Relaxed structures from a DFT study of the fcc Cu(111) / 4 atomic planes of bcc Ta(110) / hcp Ru(0001) junction

They can include metastable forms and reference structures, such as a clean host or a free molecule. Learned potentials proposed many of the starting structures, and made any amorphous part.

The stack (Cu125Ru110Ta72), relaxed in r2SCAN under constraints:
307
Lattice="9.2386 0 0 2.3973 15.0275 0 0 0 42" pbc="T T F"
Cu 5.257 0.061 6.5
Cu 2.767 0.662 6.5
Cu 0.276 1.263 6.5
Cu 7.023 1.864 6.5
Cu 4.532 2.465 6.5
Cu 2.041 3.066 6.5
Cu 8.789 3.668 6.5
Cu 6.298 4.269 6.5
Cu 3.807 4.87 6.5
Cu 1.316 5.471 6.5
Cu 8.064 6.072 6.5
Cu 5.573 6.673 6.5
Cu 3.082 7.274 6.5
Cu 9.83 7.875 6.5
Cu 7.339 8.476 6.5
Cu 4.848 9.077 6.5
Cu 2.357 9.679 6.5
Cu 9.105 10.28 6.5
Cu 6.614 10.881 6.5
Cu 4.123 11.482 6.5
Cu 10.871 12.083 6.5
Cu 8.38 12.684 6.5
Cu 5.889 13.285 6.5
Cu 3.398 13.886 6.5
Cu 10.146 14.487 6.5
Cu 1.362 0.289 8.562
Cu 8.11 0.89 8.562
Cu 5.619 1.491 8.562
Cu 3.128 2.093 8.562
Cu 0.637 2.694 8.562
Cu 7.384 3.295 8.562
Cu 4.894 3.896 8.562
Cu 2.403 4.497 8.562
Cu 9.15 5.098 8.562
Cu 6.659 5.699 8.562
Cu 4.168 6.3 8.562
Cu 1.678 6.901 8.562
Cu 8.425 7.502 8.562
Cu 5.934 8.104 8.562
Cu 3.443 8.705 8.562
Cu 10.191 9.306 8.562
Cu 7.7 9.907 8.562
Cu 5.209 10.508 8.562
Cu 2.718 11.109 8.562
Cu 9.466 11.71 8.562
Cu 6.975 12.311 8.562
Cu 4.484 12.912 8.562
Cu 11.232 13.513 8.562
Cu 8.741 14.115 8.562
Cu 6.25 14.716 8.562
Cu 6.739 0.518 10.62
Cu 4.219 1.112 10.601
Cu 1.709 1.721 10.603
Cu 8.481 2.323 10.64
Cu 5.995 2.918 10.629
Cu 3.483 3.512 10.583
Cu 0.992 4.126 10.624
Cu 7.765 4.73 10.644
Cu 5.275 5.316 10.583
Cu 2.752 5.922 10.598
Cu 7.059 7.128 10.602
Cu 4.526 7.723 10.591
Cu 2.032 8.336 10.624
Cu 8.809 8.934 10.634
Cu 6.307 9.528 10.615
Cu 3.791 10.13 10.589
Cu 10.553 10.739 10.634
Cu 8.08 11.339 10.637
Cu 5.577 11.925 10.58
Cu 3.069 12.539 10.611
Cu 7.369 13.736 10.59
Cu 4.835 14.336 10.589
Cu 11.597 14.949 10.644
Cu 9.525 6.535 10.652
Cu 9.845 13.148 10.65
Cu 5.35 0.159 12.619
Cu 2.756 0.739 12.613
Cu 4.541 2.566 12.641
Cu 3.864 4.936 12.579
Cu 5.667 6.764 12.576
Cu 3.086 7.334 12.644
Cu 4.84 9.167 12.615
Cu 4.165 11.546 12.614
Cu 5.966 13.361 12.562
Cu 7.078 1.951 12.715
Cu 2.078 3.133 12.66
Cu 8.829 3.732 12.737
Cu 6.356 4.382 12.694
Cu 1.351 5.517 12.72
Cu 7.415 8.571 12.67
Cu 2.398 9.748 12.707
Cu 9.15 10.356 12.731
Cu 6.647 10.99 12.667
Cu 10.908 12.137 12.733
Cu 8.453 12.796 12.725
Cu 3.421 13.934 12.688
Cu 0.328 1.337 12.752
Cu 8.145 6.174 12.759
Cu 9.898 7.955 12.782
Cu 10.225 14.578 12.784
Cu 4.295 6.353 14.523
Cu 6.288 14.811 14.507
Cu 5.896 8.242 14.572
Cu 4.673 12.921 14.6
Cu 5.528 1.661 14.676
Cu 2.61 4.492 14.694
Cu 7.612 10.071 14.749
Cu 5.237 10.554 14.747
Cu 1.366 0.162 14.847
Cu 3.115 2.053 14.761
Cu 0.791 2.781 14.826
Cu 7.32 3.414 14.805
Cu 4.971 4.044 14.761
Cu 6.749 5.968 14.847
Cu 3.428 8.611 14.799
Cu 2.904 11.135 14.766
Cu 9.428 11.763 14.839
Cu 7.074 12.534 14.803
Cu 8.209 1.113 14.892
Cu 9.137 5.079 14.866
Cu 1.7 6.773 14.879
Cu 8.504 7.776 14.899
Cu 10.317 9.462 14.867
Cu 11.242 13.426 14.882
Cu 8.815 14.407 14.884
Ta 3.96 6.39 17.027
Ta 6.377 14.729 17.024
Ta 1.667 1.417 17.102
Ta 6.331 1.362 17.083
Ta 3.986 3.061 17.064
Ta 8.607 3.05 17.105
Ta 1.638 4.729 17.079
Ta 6.304 4.708 17.097
Ta 8.62 6.388 17.125
Ta 6.348 8.038 17.052
Ta 1.692 8.091 17.119
Ta 8.66 9.72 17.098
Ta 4.014 9.754 17.079
Ta 6.344 11.397 17.074
Ta 10.941 11.403 17.096
Ta 3.999 13.081 17.053
Ta 8.676 13.055 17.115
Ta 10.993 14.756 17.126
Ta 3.992 1.384 19.362
Ta 8.609 1.383 19.415
Ta 1.679 3.056 19.395
Ta 6.296 3.057 19.389
Ta 3.978 4.726 19.368
Ta 8.6 4.727 19.414
Ta 1.678 6.395 19.406
Ta 6.288 6.394 19.388
Ta 4 8.061 19.373
Ta 8.612 8.06 19.415
Ta 1.705 9.732 19.409
Ta 6.323 9.733 19.372
Ta 4.03 11.402 19.377
Ta 8.648 11.403 19.402
Ta 6.354 13.074 19.367
Ta 10.982 13.074 19.41
Ta 4.073 14.742 19.386
Ta 8.682 14.739 19.402
Ta 1.666 1.387 21.697
Ta 6.278 1.39 21.695
Ta 3.979 3.058 21.691
Ta 8.598 3.059 21.712
Ta 1.676 4.724 21.702
Ta 6.289 4.725 21.699
Ta 3.988 6.393 21.681
Ta 8.606 6.393 21.708
Ta 1.689 8.065 21.703
Ta 6.302 8.069 21.683
Ta 4.011 9.735 21.692
Ta 8.625 9.738 21.704
Ta 6.335 11.402 21.693
Ta 10.958 11.4 21.708
Ta 4.045 13.067 21.689
Ta 8.659 13.069 21.704
Ta 6.36 14.742 21.676
Ta 10.982 14.741 21.707
Ta 3.938 1.378 24.035
Ta 8.556 1.378 24.044
Ta 1.705 6.396 24.036
Ta 6.317 6.396 24.033
Ta 4.023 8.073 24.027
Ta 8.64 8.07 24.034
Ta 6.326 9.746 24.046
Ta 6.317 13.078 24.04
Ta 10.937 13.08 24.047
Ta 4.02 14.742 24.032
Ta 8.633 14.741 24.033
Ta 1.645 3.046 24.055
Ta 6.26 3.046 24.053
Ta 3.982 4.719 24.05
Ta 8.602 4.719 24.057
Ta 1.709 9.746 24.051
Ta 4.008 11.415 24.053
Ta 8.625 11.414 24.057
Ru 0.571 1.144 26.294
Ru 5.189 1.145 26.291
Ru 2.867 2.522 26.333
Ru 7.486 2.524 26.334
Ru 5.115 6.601 26.314
Ru 9.734 6.6 26.316
Ru 2.811 7.949 26.306
Ru 7.428 7.95 26.308
Ru 5.146 9.301 26.342
Ru 9.764 9.301 26.345
Ru 5.225 12.026 26.342
Ru 9.845 12.026 26.344
Ru 2.948 13.404 26.3
Ru 7.566 13.403 26.298
Ru 5.275 14.789 26.279
Ru 9.894 14.788 26.281
Ru 5.155 3.891 26.372
Ru 9.774 3.89 26.374
Ru 2.821 5.249 26.359
Ru 7.44 5.251 26.36
Ru 2.876 10.66 26.37
Ru 7.495 10.659 26.37
Ru 3.608 1.121 28.447
Ru 8.227 1.121 28.447
Ru 5.986 13.422 28.448
Ru 10.605 13.422 28.449
Ru 3.691 14.786 28.443
Ru 8.31 14.786 28.442
Ru 1.293 2.487 28.463
Ru 5.912 2.487 28.462
Ru 3.593 3.86 28.481
Ru 8.212 3.86 28.482
Ru 1.276 5.232 28.489
Ru 5.895 5.232 28.489
Ru 3.586 6.595 28.482
Ru 8.205 6.595 28.483
Ru 1.283 7.949 28.48
Ru 5.902 7.949 28.48
Ru 3.606 9.309 28.486
Ru 8.225 9.309 28.487
Ru 5.936 10.68 28.482
Ru 10.556 10.68 28.483
Ru 3.653 12.054 28.466
Ru 8.272 12.054 28.465
Ru 0.525 1.121 30.589
Ru 5.144 1.121 30.589
Ru 2.838 2.486 30.59
Ru 7.457 2.486 30.59
Ru 5.148 3.855 30.592
Ru 9.767 3.855 30.593
Ru 2.838 5.226 30.595
Ru 7.457 5.226 30.595
Ru 5.15 6.593 30.597
Ru 9.769 6.593 30.597
Ru 2.847 7.955 30.597
Ru 7.466 7.955 30.598
Ru 5.169 9.321 30.594
Ru 9.788 9.321 30.595
Ru 2.875 10.691 30.592
Ru 7.494 10.691 30.592
Ru 5.2 12.061 30.589
Ru 9.819 12.062 30.59
Ru 2.904 13.427 30.589
Ru 7.523 13.427 30.588
Ru 5.225 14.788 30.589
Ru 9.844 14.788 30.589
Ru 3.585 1.123 32.728
Ru 8.204 1.123 32.728
Ru 1.283 2.489 32.728
Ru 5.902 2.489 32.728
Ru 3.601 3.855 32.728
Ru 8.22 3.855 32.728
Ru 1.299 5.221 32.728
Ru 5.918 5.221 32.728
Ru 3.617 6.587 32.728
Ru 8.236 6.587 32.728
Ru 1.315 7.954 32.728
Ru 5.934 7.954 32.728
Ru 3.633 9.32 32.728
Ru 8.252 9.32 32.728
Ru 5.95 10.686 32.728
Ru 10.569 10.686 32.728
Ru 3.648 12.052 32.728
Ru 8.268 12.052 32.728
Ru 5.966 13.418 32.728
Ru 10.585 13.418 32.728
Ru 3.664 14.784 32.728
Ru 8.284 14.784 32.728
Ru 0.514 1.125 34.861
Ru 5.133 1.125 34.861
Ru 2.832 2.491 34.861
Ru 7.451 2.491 34.861
Ru 5.149 3.857 34.861
Ru 9.769 3.857 34.861
Ru 2.848 5.223 34.861
Ru 7.467 5.223 34.861
Ru 5.165 6.589 34.861
Ru 9.785 6.589 34.861
Ru 2.864 7.956 34.861
Ru 7.483 7.956 34.861
Ru 5.181 9.322 34.861
Ru 9.801 9.322 34.861
Ru 2.88 10.688 34.861
Ru 7.499 10.688 34.861
Ru 5.197 12.054 34.861
Ru 9.816 12.054 34.861
Ru 2.896 13.42 34.861
Ru 7.515 13.42 34.861
Ru 5.213 14.786 34.861
Ru 9.832 14.786 34.861

The stack (Cu125Ru110Ta72), relaxed in r2SCAN under constraints:
307
Lattice="9.2386 0 0 2.3973 15.0275 0 0 0 42" pbc="T T F"
Cu 5.257 0.061 6.5
Cu 2.767 0.662 6.5
Cu 0.276 1.263 6.5
Cu 7.023 1.864 6.5
Cu 4.532 2.465 6.5
Cu 2.041 3.066 6.5
Cu 8.789 3.668 6.5
Cu 6.298 4.269 6.5
Cu 3.807 4.87 6.5
Cu 1.316 5.471 6.5
Cu 8.064 6.072 6.5
Cu 5.573 6.673 6.5
Cu 3.082 7.274 6.5
Cu 9.83 7.875 6.5
Cu 7.339 8.476 6.5
Cu 4.848 9.077 6.5
Cu 2.357 9.679 6.5
Cu 9.105 10.28 6.5
Cu 6.614 10.881 6.5
Cu 4.123 11.482 6.5
Cu 10.871 12.083 6.5
Cu 8.38 12.684 6.5
Cu 5.889 13.285 6.5
Cu 3.398 13.886 6.5
Cu 10.146 14.487 6.5
Cu 1.362 0.289 8.562
Cu 8.11 0.89 8.562
Cu 5.619 1.491 8.562
Cu 3.128 2.093 8.562
Cu 0.637 2.694 8.562
Cu 7.384 3.295 8.562
Cu 4.894 3.896 8.562
Cu 2.403 4.497 8.562
Cu 9.15 5.098 8.562
Cu 6.659 5.699 8.562
Cu 4.168 6.3 8.562
Cu 1.678 6.901 8.562
Cu 8.425 7.502 8.562
Cu 5.934 8.104 8.562
Cu 3.443 8.705 8.562
Cu 10.191 9.306 8.562
Cu 7.7 9.907 8.562
Cu 5.209 10.508 8.562
Cu 2.718 11.109 8.562
Cu 9.466 11.71 8.562
Cu 6.975 12.311 8.562
Cu 4.484 12.912 8.562
Cu 11.232 13.513 8.562
Cu 8.741 14.115 8.562
Cu 6.25 14.716 8.562
Cu 6.699 0.509 10.589
Cu 4.213 1.122 10.634
Cu 1.752 1.72 10.628
Cu 8.48 2.313 10.608
Cu 5.966 2.92 10.594
Cu 3.494 3.525 10.637
Cu 1.015 4.122 10.634
Cu 7.746 4.711 10.581
Cu 5.246 5.326 10.617
Cu 2.783 5.933 10.648
Cu 9.539 6.52 10.586
Cu 7.01 7.123 10.592
Cu 4.539 7.736 10.649
Cu 2.077 8.33 10.611
Cu 8.788 8.925 10.596
Cu 6.285 9.536 10.612
Cu 3.821 10.136 10.639
Cu 10.567 10.73 10.623
Cu 8.052 11.328 10.585
Cu 5.568 11.94 10.628
Cu 3.099 12.542 10.641
Cu 9.842 13.127 10.581
Cu 7.326 13.738 10.603
Cu 2.392 14.94 10.595
Cu 4.862 14.349 10.652
Cu 0.362 1.359 12.645
Cu 7.013 1.947 12.61
Cu 6.337 4.332 12.636
Cu 8.131 6.14 12.567
Cu 9.928 7.97 12.596
Cu 7.334 8.545 12.624
Cu 9.106 10.374 12.628
Cu 8.43 12.747 12.593
Cu 10.235 14.57 12.565
Cu 5.272 0.113 12.663
Cu 4.579 2.535 12.729
Cu 2.091 3.146 12.726
Cu 8.811 3.772 12.655
Cu 3.846 4.926 12.736
Cu 1.384 5.583 12.71
Cu 5.604 6.717 12.706
Cu 2.422 9.768 12.698
Cu 6.652 10.947 12.681
Cu 4.166 11.55 12.736
Cu 10.92 12.193 12.681
Cu 5.927 13.332 12.727
Cu 3.479 13.991 12.744
Cu 2.842 0.745 12.786
Cu 3.165 7.368 12.775
Cu 4.909 9.152 12.769
Cu 8.107 1.006 14.533
Cu 8.508 7.575 14.5
Cu 6.866 5.692 14.646
Cu 10.119 9.462 14.63
Cu 8.902 14.144 14.551
Cu 0.544 2.863 14.718
Cu 7.391 3.293 14.75
Cu 7.179 12.312 14.728
Cu 5.613 1.377 14.82
Cu 5.066 3.945 14.797
Cu 2.353 4.58 14.825
Cu 9.245 5.288 14.784
Cu 7.684 9.836 14.778
Cu 5.353 10.624 14.845
Cu 2.645 11.25 14.784
Cu 9.527 11.812 14.753
Cu 11.33 13.761 14.827
Cu 1.438 0.573 14.894
Cu 3.243 2.278 14.88
Cu 4.169 6.24 14.876
Cu 1.76 7.186 14.87
Cu 5.953 7.966 14.865
Cu 3.536 8.951 14.898
Cu 4.462 12.924 14.856
Cu 6.272 14.598 14.882
Ta 8.397 0.858 17.035
Ta 8.397 7.547 17.018
Ta 8.413 14.238 17.037
Ta 3.754 0.899 17.12
Ta 1.482 2.529 17.091
Ta 6.064 2.573 17.089
Ta 3.756 4.214 17.101
Ta 8.386 4.217 17.067
Ta 1.476 5.868 17.108
Ta 6.04 5.894 17.065
Ta 3.798 7.56 17.126
Ta 1.538 9.199 17.069
Ta 6.113 9.259 17.109
Ta 3.832 10.888 17.104
Ta 8.439 10.908 17.069
Ta 6.107 12.569 17.087
Ta 10.764 12.554 17.088
Ta 3.844 14.225 17.121
Ta 1.439 0.872 19.411
Ta 6.065 0.873 19.38
Ta 3.755 2.542 19.412
Ta 8.374 2.543 19.365
Ta 1.444 4.216 19.394
Ta 6.066 4.216 19.382
Ta 3.768 5.89 19.41
Ta 8.38 5.89 19.362
Ta 1.472 7.555 19.396
Ta 6.102 7.559 19.396
Ta 3.809 9.221 19.417
Ta 8.434 9.222 19.366
Ta 6.139 10.894 19.401
Ta 10.755 10.894 19.38
Ta 3.832 12.568 19.409
Ta 8.45 12.566 19.371
Ta 6.15 14.238 19.409
Ta 10.76 14.237 19.379
Ta 3.756 0.873 21.713
Ta 8.37 0.874 21.689
Ta 1.446 2.542 21.701
Ta 6.072 2.54 21.694
Ta 3.77 4.215 21.701
Ta 8.387 4.217 21.682
Ta 1.467 5.892 21.699
Ta 6.093 5.889 21.691
Ta 3.793 7.559 21.715
Ta 8.411 7.56 21.684
Ta 1.494 9.225 21.693
Ta 6.121 9.222 21.704
Ta 3.821 10.892 21.702
Ta 8.442 10.89 21.684
Ta 6.146 12.565 21.697
Ta 10.759 12.566 21.688
Ta 3.838 14.236 21.709
Ta 8.461 14.235 21.686
Ta 3.793 2.555 24.046
Ta 8.411 2.556 24.039
Ta 1.49 4.22 24.034
Ta 6.113 4.22 24.031
Ta 3.813 5.883 24.044
Ta 8.43 5.883 24.035
Ta 8.425 9.215 24.047
Ta 6.108 10.888 24.033
Ta 10.725 10.888 24.03
Ta 3.804 12.564 24.032
Ta 8.426 12.562 24.026
Ta 10.757 14.24 24.046
Ta 1.461 0.886 24.058
Ta 6.087 0.887 24.054
Ta 1.502 7.545 24.053
Ta 6.126 7.548 24.054
Ta 3.803 9.213 24.055
Ta 6.142 14.241 24.052
Ru 0.247 1.479 26.345
Ru 4.867 1.478 26.345
Ru 2.541 2.854 26.3
Ru 7.161 2.854 26.298
Ru 4.851 4.237 26.279
Ru 9.468 4.237 26.279
Ru 2.554 5.622 26.293
Ru 7.175 5.623 26.29
Ru 4.893 7.002 26.334
Ru 9.512 7.001 26.332
Ru 2.693 11.082 26.309
Ru 7.313 11.084 26.31
Ru 5.013 12.433 26.307
Ru 9.632 12.435 26.305
Ru 2.692 13.785 26.347
Ru 7.312 13.782 26.347
Ru 2.58 0.113 26.376
Ru 7.2 0.113 26.374
Ru 2.621 8.37 26.369
Ru 7.241 8.371 26.367
Ru 4.972 9.731 26.353
Ru 9.591 9.73 26.351
Ru 4.121 2.882 28.448
Ru 8.74 2.882 28.449
Ru 1.814 4.245 28.443
Ru 6.433 4.245 28.441
Ru 4.136 5.607 28.446
Ru 8.755 5.608 28.446
Ru 4.139 0.14 28.484
Ru 8.758 0.14 28.484
Ru 1.818 1.514 28.467
Ru 6.438 1.514 28.466
Ru 1.848 6.975 28.461
Ru 6.467 6.976 28.461
Ru 4.183 8.349 28.479
Ru 8.803 8.349 28.479
Ru 1.897 9.721 28.486
Ru 6.517 9.72 28.485
Ru 4.221 11.083 28.48
Ru 8.841 11.083 28.479
Ru 6.539 12.438 28.48
Ru 11.159 12.437 28.479
Ru 4.231 13.797 28.487
Ru 8.85 13.798 28.487
Ru 2.581 0.147 30.592
Ru 7.2 0.147 30.592
Ru 0.271 1.517 30.589
Ru 4.891 1.516 30.589
Ru 2.584 2.882 30.588
Ru 7.203 2.882 30.588
Ru 4.899 4.243 30.589
Ru 9.518 4.243 30.589
Ru 2.6 5.604 30.588
Ru 7.219 5.604 30.588
Ru 4.922 6.968 30.587
Ru 9.541 6.968 30.588
Ru 2.628 8.338 30.591
Ru 7.247 8.338 30.591
Ru 4.953 9.709 30.592
Ru 9.573 9.71 30.592
Ru 2.657 11.076 30.596
Ru 7.277 11.076 30.595
Ru 4.975 12.438 30.596
Ru 9.595 12.438 30.596
Ru 2.668 13.803 30.594
Ru 7.288 13.803 30.594
Ru 4.126 0.148 32.727
Ru 8.745 0.148 32.727
Ru 1.824 1.514 32.727
Ru 6.443 1.514 32.727
Ru 4.142 2.88 32.727
Ru 8.761 2.88 32.727
Ru 1.84 4.246 32.727
Ru 6.459 4.246 32.727
Ru 4.158 5.612 32.727
Ru 8.777 5.612 32.727
Ru 1.856 6.978 32.727
Ru 6.475 6.978 32.727
Ru 4.174 8.345 32.727
Ru 8.793 8.345 32.727
Ru 1.872 9.711 32.727
Ru 6.491 9.711 32.727
Ru 4.19 11.077 32.727
Ru 8.809 11.077 32.727
Ru 6.507 12.443 32.727
Ru 11.126 12.443 32.727
Ru 4.205 13.809 32.727
Ru 8.825 13.809 32.727
Ru 2.577 0.146 34.86
Ru 7.196 0.146 34.86
Ru 0.275 1.512 34.86
Ru 4.895 1.512 34.86
Ru 2.593 2.878 34.86
Ru 7.212 2.878 34.86
Ru 4.911 4.244 34.86
Ru 9.53 4.244 34.86
Ru 2.609 5.61 34.86
Ru 7.228 5.61 34.86
Ru 4.927 6.976 34.86
Ru 9.546 6.976 34.86
Ru 2.625 8.342 34.86
Ru 7.244 8.342 34.86
Ru 4.943 9.709 34.86
Ru 9.562 9.709 34.86
Ru 2.641 11.075 34.86
Ru 7.26 11.075 34.86
Ru 4.958 12.441 34.86
Ru 9.578 12.441 34.86
Ru 2.657 13.807 34.86
Ru 7.276 13.807 34.86
